Relaxed structures from a DFT study of Ca on Al's site at the intrinsic stacking fault on (111) in AlSb (F-43m)

They can include metastable forms, forms that only their symmetry keeps from distorting, and reference structures, such as a clean host or a free molecule. Many lattices were held, and may come from another functional. Learned potentials proposed many of the starting structures, and made any amorphous part.

A periodic cell with the fault and a point defect at one site (95 Al, 1 Ca and 96 Sb atoms, charge -1), relaxed in r2SCAN:
192
Lattice="13.1117 -7.5701 0 0 15.1401 0 0 0 28.5801" pbc="T T T"
Sb 6.553 -3.784 2.653
Sb 10.931 -3.788 2.666
Sb 0.001 0.001 2.661
Sb 4.371 0.001 2.661
Sb 8.739 0.002 2.652
Sb 2.186 3.785 2.661
Sb 6.552 3.783 2.666
Sb 10.93 3.787 2.652
Sb 0 7.567 2.652
Sb 4.371 7.567 2.652
Sb 8.744 7.572 2.652
Sb 2.186 11.361 2.666
Al 8.738 -5.044 3.543
Al 10.923 -1.259 3.543
Al 8.746 2.526 3.543
Al 6.561 6.311 3.543
Al 0.001 10.089 3.544
Al 4.371 10.089 3.544
Al 2.186 -1.256 3.563
Al 6.557 -1.261 3.551
Al 0.006 2.521 3.563
Al 4.367 2.521 3.563
Al 2.186 6.309 3.551
Al 10.927 6.309 3.551
Sb 8.733 -5.04 6.212
Sb 2.186 -1.254 6.235
Sb 6.555 -1.261 6.223
Sb 10.916 -1.257 6.212
Sb 0.007 2.52 6.235
Sb 4.365 2.52 6.235
Sb 8.75 2.53 6.212
Sb 2.186 6.307 6.223
Sb 6.567 6.313 6.212
Sb 10.928 6.309 6.223
Sb 0.002 10.083 6.212
Sb 4.369 10.083 6.212
Al 10.915 -6.299 7.103
Al 8.739 -2.522 7.121
Al 13.099 -2.517 7.102
Al 6.568 1.27 7.103
Al 10.927 1.262 7.114
Al 8.745 5.049 7.121
Al 4.384 5.053 7.102
Al 2.186 8.828 7.121
Al 6.556 8.832 7.114
Al 0.002 12.603 7.103
Al 4.369 12.603 7.103
Al 2.186 1.262 7.169
Sb 10.906 -6.298 9.764
Sb 8.739 -2.522 9.795
Sb 13.092 -2.512 9.764
Sb 2.186 1.261 9.847
Sb 6.576 1.273 9.764
Sb 10.927 1.262 9.784
Sb 8.743 5.048 9.795
Sb 4.391 5.058 9.764
Sb 2.185 8.829 9.795
Sb 6.556 8.832 9.784
Sb 0 12.594 9.764
Sb 4.371 12.594 9.764
Al 10.926 -3.785 10.694
Al 4.422 -0.029 10.658
Al 8.746 0.003 10.694
Al 13.107 0.002 10.694
Al 2.186 3.844 10.657
Al 6.557 3.785 10.694
Al 10.927 3.78 10.694
Al 13.061 7.541 10.659
Al 4.375 7.572 10.694
Al 8.737 7.573 10.694
Al 6.556 11.35 10.694
Al 2.186 11.355 10.694
Sb 4.632 -0.152 13.273
Sb 2.185 4.091 13.271
Sb 12.852 7.419 13.274
Sb 10.944 -3.796 13.383
Sb 8.801 -0.015 13.379
Sb 13.094 0.059 13.379
Sb 10.883 3.742 13.378
Sb 6.538 3.774 13.383
Sb 4.388 7.63 13.379
Sb 8.681 7.554 13.379
Sb 6.598 11.311 13.379
Sb 2.185 11.375 13.383
Ca 2.187 1.266 14.196
Al 8.756 -2.532 14.268
Al 13.101 -2.451 14.263
Al 6.623 1.233 14.263
Al 10.926 1.263 14.294
Al 8.725 5.038 14.269
Al 13.053 5.003 14.263
Al 4.38 5.119 14.263
Al 2.185 8.848 14.268
Al 6.556 8.832 14.294
Al 10.859 8.802 14.263
Al 4.428 12.572 14.264
Sb 4.375 -2.514 16.961
Sb 8.742 -2.525 16.962
Sb 6.549 1.252 16.961
Sb 10.926 1.261 16.981
Sb 0.011 5.045 16.961
Sb 4.359 5.045 16.961
Sb 8.739 5.046 16.962
Sb 13.107 5.056 16.961
Sb 2.185 8.833 16.962
Sb 6.555 8.831 16.981
Sb 10.932 8.822 16.961
Sb 2.185 1.261 17.188
Al 10.932 -3.789 17.844
Al 6.55 3.782 17.845
Al 2.185 11.361 17.844
Al 6.552 -3.78 17.859
Al 4.372 -0.002 17.916
Al 8.734 0 17.859
Al 2.185 3.786 17.916
Al 10.93 3.79 17.86
Al 0.003 7.564 17.859
Al 4.367 7.564 17.859
Al 8.748 7.57 17.859
Al 13.109 7.568 17.915
Sb 6.561 -3.785 20.54
Sb 10.93 -3.788 20.527
Sb 8.743 -0.006 20.54
Sb 6.551 3.782 20.528
Sb 10.92 3.786 20.541
Sb 0.003 7.574 20.54
Sb 4.366 7.574 20.54
Sb 8.738 7.564 20.541
Sb 2.185 11.36 20.528
Sb 4.4 -0.018 20.585
Sb 2.185 3.819 20.585
Sb 13.081 7.552 20.585
Al 8.746 -5.05 21.422
Al 2.185 -1.26 21.431
Al 10.931 -1.265 21.422
Al 0.001 2.522 21.431
Al 4.368 2.522 21.431
Al 8.736 2.52 21.423
Al 6.55 6.305 21.423
Al 0 10.099 21.423
Al 4.37 10.099 21.423
Al 6.575 -1.273 21.462
Al 2.185 6.33 21.462
Al 10.907 6.297 21.462
Sb 8.744 -5.049 24.103
Sb 13.11 -5.046 24.109
Sb 6.568 -1.269 24.133
Sb 10.929 -1.264 24.103
Sb 4.372 2.524 24.11
Sb 8.738 2.522 24.103
Sb 2.185 6.323 24.133
Sb 6.553 6.306 24.103
Sb 10.914 6.301 24.133
Sb 0 10.097 24.103
Sb 4.37 10.097 24.103
Sb 2.185 13.876 24.109
Al 10.926 -6.309 25.001
Al 4.371 -2.523 25.001
Al 8.753 -2.53 25.008
Al 2.185 1.262 24.996
Al 6.556 1.261 25.001
Al 10.926 1.261 24.99
Al 0 5.047 25.001
Al 4.37 5.047 25.001
Al 8.729 5.04 25.008
Al 2.185 8.845 25.008
Al 6.556 8.832 24.99
Al 0 12.617 25.001
Sb 10.928 -6.308 27.675
Sb 4.37 -2.523 27.676
Sb 8.748 -2.528 27.681
Sb 2.186 1.262 27.673
Sb 6.555 1.262 27.676
Sb 10.927 1.262 27.667
Sb 0 5.046 27.675
Sb 4.371 5.046 27.675
Sb 8.734 5.043 27.681
Sb 2.185 8.84 27.681
Sb 6.556 8.832 27.667
Sb 0.001 12.617 27.676
Al 6.556 -3.785 28.561
Al 10.932 -3.788 28.574
Al 0.001 0.001 28.567
Al 4.37 0.001 28.567
Al 8.742 0 28.56
Al 2.186 3.784 28.567
Al 6.551 3.782 28.574
Al 10.927 3.785 28.56
Al 0 7.57 28.561
Al 4.371 7.57 28.56
Al 8.741 7.57 28.56
Al 2.186 11.361 28.575

A periodic cell with the fault and a point defect at one site (95 Al, 1 Ca and 96 Sb atoms, charge -1), relaxed in r2SCAN:
192
Lattice="13.1117 -7.5701 0 0 15.1401 0 0 0 28.5801" pbc="T T T"
Sb 6.535 -3.772 2.634
Sb 6.579 3.798 2.633
Sb 0.001 7.545 2.633
Sb 10.927 -3.789 2.652
Sb 0.001 0 2.664
Sb 4.368 0.002 2.652
Sb 8.742 0 2.662
Sb 2.186 3.781 2.652
Sb 10.93 3.787 2.652
Sb 4.371 7.57 2.662
Sb 8.745 7.572 2.652
Sb 2.183 11.357 2.652
Al 8.717 -5.033 3.509
Al 4.396 2.538 3.509
Al 0.001 10.065 3.509
Al 2.186 -1.262 3.563
Al 6.55 -1.257 3.551
Al 10.926 -1.269 3.551
Al 0.001 2.524 3.563
Al 8.749 2.526 3.551
Al 2.187 6.301 3.551
Al 6.563 6.313 3.551
Al 10.927 6.308 3.563
Al 4.364 10.096 3.551
Sb 8.706 -5.026 6.164
Sb 2.178 -1.258 6.233
Sb 6.547 -1.256 6.225
Sb 10.926 -1.273 6.225
Sb 0 2.515 6.233
Sb 4.407 2.544 6.163
Sb 8.751 2.528 6.225
Sb 2.186 6.298 6.225
Sb 6.565 6.314 6.225
Sb 10.934 6.313 6.233
Sb 0 10.052 6.163
Sb 4.361 10.098 6.225
Al 10.873 -6.277 7.08
Al 4.362 -2.518 7.129
Al 8.731 -2.522 7.113
Al 2.24 1.293 7.079
Al 6.563 1.271 7.113
Al 10.932 1.252 7.113
Al 0.001 5.037 7.129
Al 4.382 5.048 7.113
Al 8.751 5.052 7.129
Al 2.181 8.822 7.113
Al 6.55 8.841 7.113
Al 0 12.554 7.08
Sb 10.705 -6.181 9.695
Sb 2.412 1.393 9.692
Sb -0.001 12.359 9.693
Sb 4.35 -2.512 9.805
Sb 8.699 -2.489 9.789
Sb 10.918 1.207 9.789
Sb 6.608 1.28 9.789
Sb 0 5.024 9.805
Sb 4.414 5.082 9.789
Sb 8.761 5.058 9.805
Sb 2.195 8.777 9.789
Sb 6.505 8.851 9.789
Al 6.537 -3.774 10.686
Al 10.869 -3.753 10.672
Ca 0.005 0.001 10.71
Al 4.429 0.033 10.672
Al 8.742 -0.001 10.689
Al 10.927 3.718 10.672
Al 2.244 3.819 10.672
Al 6.575 3.795 10.686
Al 0 7.549 10.686
Al 4.371 7.57 10.689
Al 8.684 7.603 10.672
Al 2.184 11.288 10.672
Sb 6.554 -3.785 13.379
Sb 10.923 -3.797 13.374
Sb 4.361 0.008 13.373
Sb 8.741 -0.001 13.379
Sb 2.188 3.773 13.374
Sb 6.557 3.785 13.379
Sb 10.938 3.788 13.374
Sb -0.001 7.568 13.379
Sb 4.37 7.57 13.379
Sb 8.749 7.578 13.374
Sb 2.173 11.358 13.373
Sb -0.001 0 13.67
Al 4.364 -2.52 14.267
Al 8.746 -2.526 14.273
Al 6.55 1.257 14.273
Al 10.924 1.267 14.273
Al -0.001 5.039 14.267
Al 4.364 5.044 14.273
Al 8.747 5.05 14.268
Al 2.186 8.838 14.273
Al 6.56 8.827 14.273
Al 10.913 -6.301 14.353
Al 2.197 1.268 14.353
Al -0.001 12.602 14.353
Sb 10.895 -6.291 17.031
Sb 4.364 -2.52 16.965
Sb 8.737 -2.521 16.966
Sb 2.216 1.279 17.031
Sb 6.56 1.264 16.966
Sb 10.927 1.257 16.966
Sb 0 5.039 16.965
Sb 4.375 5.049 16.966
Sb 8.748 5.05 16.965
Sb 2.185 8.827 16.966
Sb 6.552 8.834 16.966
Sb 0 12.581 17.031
Al 0 0 17.845
Al 6.55 -3.782 17.856
Al 10.92 -3.768 17.885
Al 4.389 -0.003 17.885
Al 8.741 0 17.857
Al 2.192 3.802 17.885
Al 6.562 3.788 17.856
Al 10.916 3.771 17.885
Al 0 7.563 17.856
Al 4.371 7.57 17.857
Al 8.724 7.568 17.885
Al 2.196 11.341 17.885
Sb 6.557 -3.786 20.536
Sb 0 0 20.527
Sb 8.741 0 20.536
Sb 6.555 3.784 20.536
Sb 0 7.571 20.536
Sb 4.371 7.57 20.536
Sb 10.927 -3.775 20.557
Sb 4.38 -0.006 20.556
Sb 2.185 3.795 20.556
Sb 10.917 3.78 20.556
Sb 8.732 7.564 20.557
Sb 2.195 11.35 20.556
Al 8.741 -5.047 21.432
Al 2.182 -1.26 21.428
Al 6.564 -1.266 21.437
Al 10.927 -1.253 21.437
Al 0 2.519 21.428
Al 4.371 2.523 21.432
Al 8.733 2.519 21.437
Al 2.185 6.317 21.437
Al 6.548 6.304 21.437
Al 10.93 6.31 21.428
Al 0 10.093 21.431
Al 4.379 10.089 21.437
Sb 8.742 -5.047 24.109
Sb 2.183 -1.26 24.102
Sb 6.561 -1.264 24.11
Sb 10.926 -1.257 24.11
Sb 0 2.52 24.102
Sb 4.371 2.523 24.108
Sb 8.738 2.52 24.11
Sb 2.186 6.313 24.11
Sb 6.552 6.306 24.11
Sb 10.93 6.31 24.102
Sb 0 10.093 24.108
Sb 4.375 10.09 24.11
Al 10.928 -6.309 24.998
Al 4.369 -2.522 24.987
Al 8.745 -2.524 25.002
Al 2.185 1.261 24.998
Al 6.555 1.259 25.002
Al 10.926 1.265 25.002
Al 0.001 5.044 24.987
Al 4.368 5.046 25.002
Al 8.744 5.048 24.987
Al 2.187 8.835 25.002
Al 6.558 8.829 25.002
Al 0.001 12.618 24.998
Sb 10.928 -6.309 27.671
Sb 4.365 -2.52 27.656
Sb 8.743 -2.523 27.674
Sb 2.185 1.261 27.671
Sb 6.556 1.261 27.674
Sb 10.926 1.262 27.674
Sb 0.001 5.039 27.656
Sb 4.37 5.047 27.674
Sb 8.748 5.05 27.656
Sb 2.187 8.832 27.674
Sb 6.557 8.831 27.674
Sb 0.001 12.618 27.671
Al 6.547 -3.779 28.548
Al 6.567 3.791 28.548
Al 0.001 7.559 28.548
Al 10.93 -3.786 28.562
Al 0.001 0 28.571
Al 4.37 -0.002 28.562
Al 8.742 0 28.569
Al 2.184 3.784 28.562
Al 10.927 3.787 28.562
Al 4.371 7.57 28.569
Al 8.744 7.568 28.562
Al 2.187 11.358 28.562

A periodic cell with the fault and a point defect at one site (95 Al, 1 Ca and 96 Sb atoms, charge -1), relaxed in r2SCAN:
192
Lattice="13.1117 -7.5701 0 0 15.1401 0 0 0 28.5801" pbc="T T T"
Sb 6.563 -3.789 2.67
Sb 10.927 -3.787 2.665
Sb 0 0 2.66
Sb 4.37 0 2.665
Sb 8.742 0 2.651
Sb 2.186 3.783 2.665
Sb 6.549 3.781 2.67
Sb 10.928 3.786 2.665
Sb 0.001 7.578 2.67
Sb 4.371 7.57 2.651
Sb 8.743 7.57 2.665
Sb 2.185 11.356 2.664
Al 6.558 -1.261 3.547
Al 10.926 -1.261 3.547
Al 8.742 2.521 3.547
Al 2.187 6.309 3.547
Al 6.555 6.309 3.547
Al 4.371 10.091 3.547
Al 8.747 -5.05 3.564
Al 2.184 -1.261 3.556
Al 0.001 2.521 3.556
Al 4.366 2.52 3.564
Al 10.929 6.309 3.556
Al 0.001 10.099 3.564
Sb 8.746 -5.049 6.236
Sb 2.184 -1.261 6.23
Sb 6.557 -1.259 6.219
Sb 10.924 -1.263 6.219
Sb 0 2.521 6.23
Sb 4.366 2.52 6.236
Sb 8.744 2.521 6.218
Sb 2.188 6.307 6.218
Sb 6.556 6.311 6.219
Sb 10.929 6.309 6.231
Sb 0 10.099 6.236
Sb 4.369 10.091 6.218
Al 10.931 -6.311 7.135
Al 4.374 -2.525 7.107
Al 8.739 -2.522 7.114
Al 2.182 1.259 7.135
Al 6.559 1.263 7.114
Al 10.927 1.258 7.114
Al 0.001 5.05 7.107
Al 4.374 5.048 7.114
Al 8.739 5.045 7.107
Al 2.186 8.828 7.114
Al 6.553 8.833 7.114
Al 0 12.621 7.135
Sb 10.931 -6.311 9.807
Sb 4.377 -2.527 9.775
Sb 8.735 -2.52 9.783
Sb 2.181 1.259 9.807
Sb 6.562 1.265 9.783
Sb 10.927 1.255 9.783
Sb 4.377 5.05 9.783
Sb 8.735 5.043 9.774
Sb 0 5.054 9.774
Sb 2.185 8.825 9.783
Sb 6.55 8.835 9.783
Sb 0 12.622 9.807
Al 6.557 -3.785 10.695
Al 10.926 -3.772 10.674
Al 0 0 10.741
Al 4.382 -0.006 10.674
Al 8.742 0 10.69
Al 2.187 3.798 10.674
Al 6.556 3.785 10.694
Al 10.916 3.778 10.674
Al 0.001 7.571 10.694
Al 4.371 7.57 10.69
Al 8.73 7.564 10.674
Al 2.196 11.348 10.674
Sb 10.927 -3.761 13.348
Sb 4.391 -0.013 13.348
Sb 2.185 3.809 13.348
Sb 10.905 3.773 13.348
Sb 8.72 7.557 13.348
Sb 2.206 11.343 13.348
Sb 6.56 -3.788 13.38
Sb 0 0 13.432
Sb 8.741 0 13.372
Sb 6.551 3.782 13.38
Sb 0 7.575 13.379
Sb 4.37 7.57 13.372
Al 10.874 -6.279 14.244
Al 2.237 1.291 14.244
Al 0 12.557 14.244
Al 4.373 -2.525 14.279
Al 8.742 -2.519 14.284
Al 6.559 1.258 14.284
Al 10.921 1.26 14.284
Al 0 5.049 14.279
Al 8.738 5.045 14.279
Al 4.369 5.051 14.284
Al 2.19 8.83 14.284
Al 6.552 8.828 14.284
Sb 10.658 -6.153 16.857
Sb 2.452 1.415 16.858
Sb 0.001 12.31 16.858
Sb 4.356 -2.515 16.966
Sb 8.7 -2.48 16.969
Sb 10.91 1.205 16.969
Sb 6.613 1.276 16.969
Sb 0 5.029 16.966
Sb 4.412 5.089 16.969
Sb 8.757 5.055 16.966
Sb 2.202 8.775 16.968
Sb 6.498 8.845 16.969
Ca 13.109 -7.568 17.751
Al 10.874 -3.738 17.846
Al 4.437 0.023 17.846
Al 10.914 3.716 17.845
Al 2.239 3.831 17.845
Al 8.675 7.593 17.846
Al 2.199 11.286 17.846
Al 6.542 -3.777 17.852
Al 8.741 0 17.876
Al 6.571 3.794 17.852
Al 0 7.553 17.852
Al 4.37 7.57 17.876
Sb 6.553 -3.783 20.534
Sb 10.934 -3.79 20.532
Sb 4.363 -0.004 20.532
Sb 2.179 3.78 20.532
Sb 6.56 3.787 20.534
Sb 10.928 3.794 20.532
Sb 0 7.566 20.534
Sb 8.75 7.566 20.532
Sb 2.185 11.363 20.532
Sb 8.742 0 20.553
Sb 4.371 7.57 20.553
Sb 0.001 0 20.743
Al 8.743 -5.048 21.415
Al 6.548 -1.259 21.427
Al 10.929 -1.271 21.427
Al 4.37 2.522 21.415
Al 8.749 2.529 21.427
Al 2.184 6.299 21.427
Al 6.565 6.311 21.428
Al 0.001 10.095 21.414
Al 4.364 10.099 21.427
Al 2.185 -1.261 21.481
Al 0.001 2.522 21.481
Al 10.929 6.309 21.481
Sb 8.744 -5.049 24.098
Sb 6.558 -1.267 24.11
Sb 10.93 -1.259 24.11
Sb 4.369 2.522 24.098
Sb 8.737 2.524 24.11
Sb 2.183 6.312 24.11
Sb 6.555 6.303 24.11
Sb 0.001 10.096 24.098
Sb 4.376 10.094 24.11
Sb 2.215 -1.279 24.151
Sb 0.001 2.557 24.151
Sb 10.898 6.291 24.151
Al 10.928 -6.309 24.998
Al 4.39 -2.534 25.03
Al 8.746 -2.526 24.992
Al 2.185 1.261 24.998
Al 6.552 1.259 24.992
Al 10.927 1.266 24.992
Al 4.367 5.044 24.992
Al 8.724 5.036 25.03
Al 0.001 5.068 25.03
Al 2.186 8.836 24.992
Al 6.561 8.829 24.992
Al 0.001 12.618 24.998
Sb 10.925 -6.308 27.677
Sb 4.383 -2.53 27.701
Sb 8.744 -2.526 27.672
Sb 2.188 1.262 27.677
Sb 6.553 1.26 27.672
Sb 10.928 1.265 27.672
Sb 4.369 5.044 27.672
Sb 8.73 5.04 27.701
Sb 0.001 5.06 27.701
Sb 2.185 8.835 27.671
Sb 6.56 8.83 27.672
Sb 0.001 12.614 27.677
Al 6.568 -3.792 28.577
Al 10.927 -3.785 28.57
Al 0.001 0 28.563
Al 4.371 0 28.57
Al 8.742 0 28.556
Al 2.186 3.785 28.57
Al 6.545 3.778 28.577
Al 10.927 3.785 28.57
Al 0.001 7.583 28.577
Al 4.371 7.57 28.556
Al 8.742 7.57 28.57
Al 2.186 11.355 28.57

A periodic cell with the fault and a point defect at one site (95 Al, 1 Ca and 96 Sb atoms, charge -1), relaxed in r2SCAN:
192
Lattice="13.1117 -7.5701 0 0 15.1401 0 0 0 28.5801" pbc="T T T"
Al 4.386 -0.009 0.057
Al 2.185 3.805 0.057
Al 13.095 7.561 0.057
Sb 6.561 -3.784 2.662
Sb 10.929 -3.786 2.654
Sb 4.409 -0.022 2.723
Sb 8.743 -0.004 2.661
Sb 2.185 3.83 2.723
Sb 6.553 3.784 2.654
Sb 10.921 3.786 2.662
Sb 13.073 7.548 2.723
Sb 0.003 7.575 2.662
Sb 4.367 7.575 2.661
Sb 8.738 7.566 2.662
Sb 2.185 11.359 2.654
Al 8.745 -5.05 3.545
Al 10.931 -1.263 3.545
Al 8.737 2.52 3.545
Al 13.11 2.529 3.545
Al 6.551 6.307 3.545
Al 4.371 10.099 3.545
Al 2.185 -1.261 3.555
Al 6.582 -1.277 3.594
Al 0 2.524 3.555
Al 4.37 2.524 3.556
Al 2.185 6.34 3.594
Al 10.899 6.293 3.594
Sb 8.744 -5.048 6.225
Sb 13.109 -5.045 6.233
Sb 10.929 -1.263 6.225
Sb 4.373 2.525 6.234
Sb 8.738 2.522 6.226
Sb 6.553 6.307 6.226
Sb 0 10.096 6.226
Sb 4.37 10.096 6.225
Sb 2.185 13.875 6.233
Sb 6.572 -1.271 6.262
Sb 2.185 6.327 6.262
Sb 10.911 6.299 6.263
Al 10.926 -6.308 7.124
Al 4.371 -2.524 7.124
Al 8.755 -2.531 7.135
Al 2.185 1.262 7.117
Al 6.557 1.262 7.124
Al 10.927 1.262 7.111
Al 0 5.048 7.124
Al 4.371 5.048 7.124
Al 8.727 5.039 7.135
Al 2.185 8.848 7.135
Al 6.556 8.832 7.111
Al -0.001 12.616 7.124
Sb 10.927 -6.308 9.798
Sb 4.37 -2.524 9.798
Sb 8.749 -2.528 9.806
Sb 2.186 1.261 9.792
Sb 6.557 1.263 9.798
Sb 10.927 1.261 9.785
Sb 0 5.046 9.798
Sb 4.372 5.046 9.798
Sb 8.735 5.042 9.806
Sb 2.186 8.839 9.806
Sb 6.557 8.831 9.785
Sb 0.002 12.616 9.798
Al 10.931 -3.788 10.704
Al 0.002 0 10.692
Al 4.371 0 10.692
Al 8.744 0.001 10.688
Al 13.11 0 10.688
Al 2.186 3.784 10.692
Al 6.553 3.782 10.704
Al 10.928 3.782 10.688
Al 4.374 7.57 10.688
Al 8.74 7.572 10.688
Al 2.186 11.359 10.704
Al 6.556 11.352 10.688
Sb 10.927 -3.786 13.385
Sb 0.002 0 13.376
Sb 4.37 0 13.376
Sb 8.743 0.004 13.371
Sb 13.108 -0.002 13.371
Sb 2.186 3.782 13.376
Sb 6.557 3.784 13.385
Sb 10.931 3.781 13.371
Sb 4.376 7.568 13.371
Sb 8.741 7.575 13.371
Sb 2.186 11.354 13.385
Sb 6.553 11.351 13.371
Al 4.374 -2.523 14.279
Al 8.734 -2.52 14.264
Al 2.186 1.261 14.285
Al 6.556 1.258 14.279
Al 10.927 1.261 14.283
Al 0.003 5.047 14.279
Al 4.369 5.047 14.279
Al 13.11 5.047 14.279
Al 8.75 5.051 14.264
Al 2.186 8.821 14.264
Al 6.557 8.831 14.283
Al 10.927 8.828 14.279
Sb 8.721 -2.511 16.941
Sb 8.765 5.059 16.94
Sb 2.187 8.806 16.941
Sb 10.93 -6.307 16.959
Sb 4.369 -2.523 16.959
Sb 2.187 1.261 16.967
Sb 6.555 1.263 16.959
Sb 10.928 1.261 16.966
Sb 0.001 5.043 16.959
Sb 4.373 5.044 16.959
Sb 6.557 8.831 16.966
Sb 0.004 12.617 16.959
Al 10.904 -3.771 17.82
Al 6.583 3.799 17.82
Al 2.187 11.326 17.82
Al 6.551 -3.783 17.861
Al 0.001 -0.001 17.869
Al 4.373 -0.001 17.869
Al 8.738 0.004 17.861
Al 2.187 3.785 17.869
Al 10.935 3.787 17.861
Al 0 7.563 17.861
Al 4.374 7.563 17.861
Al 8.748 7.575 17.861
Sb 10.892 -3.765 20.475
Sb 0.007 0.004 20.537
Sb 4.365 0.004 20.538
Sb 8.735 0.006 20.533
Sb 13.11 -0.009 20.533
Sb 2.186 3.777 20.538
Sb 6.593 3.806 20.473
Sb 10.936 3.788 20.533
Sb 4.373 7.561 20.533
Sb 8.749 7.576 20.533
Sb 2.186 11.314 20.474
Sb 6.548 11.358 20.533
Al 8.736 -5.039 21.424
Al 13.06 -5.017 21.386
Al 6.549 -1.257 21.432
Al 10.917 -1.261 21.424
Al 8.748 2.531 21.424
Al 4.424 2.554 21.384
Al 2.186 6.299 21.432
Al 6.567 6.309 21.424
Al 10.935 6.313 21.432
Al 0.005 10.084 21.424
Al 4.367 10.084 21.424
Al 2.186 13.818 21.385
Sb 12.897 -4.923 24.001
Sb 4.591 2.652 23.998
Sb 2.185 13.626 23.999
Sb 6.538 -1.252 24.107
Sb 10.887 -1.227 24.101
Sb 8.792 2.54 24.101
Sb 13.101 2.472 24.101
Sb 2.185 6.289 24.107
Sb 6.596 6.344 24.101
Sb 10.943 6.319 24.107
Sb 4.381 10.041 24.101
Sb 8.692 10.11 24.101
Al 10.874 -6.279 24.971
Al 8.723 -2.513 24.988
Al 13.06 -2.492 24.971
Ca 2.191 1.261 25.032
Al 6.61 1.291 24.971
Al 10.927 1.261 24.999
Al 13.109 4.986 24.972
Al 4.422 5.08 24.971
Al 8.759 5.057 24.988
Al 2.185 8.812 24.988
Al 6.557 8.832 24.999
Al 4.372 12.556 24.971
Sb 10.935 -6.311 27.663
Sb 4.367 -2.514 27.663
Sb 8.738 -2.522 27.67
Sb 6.546 1.26 27.662
Sb 10.926 1.262 27.68
Sb 0.006 5.041 27.663
Sb 4.363 5.041 27.663
Sb 8.743 5.049 27.67
Sb 2.184 8.829 27.67
Sb 6.555 8.832 27.68
Sb 0.002 12.626 27.663
Sb 2.184 1.263 27.995
Al 6.547 -3.779 28.558
Al 10.929 -3.786 28.551
Al 8.732 0.005 28.558
Al 6.553 3.784 28.551
Al 10.934 3.791 28.558
Al 0 7.561 28.558
Al 4.369 7.561 28.558
Al 8.749 7.575 28.558
Al 2.185 11.359 28.551
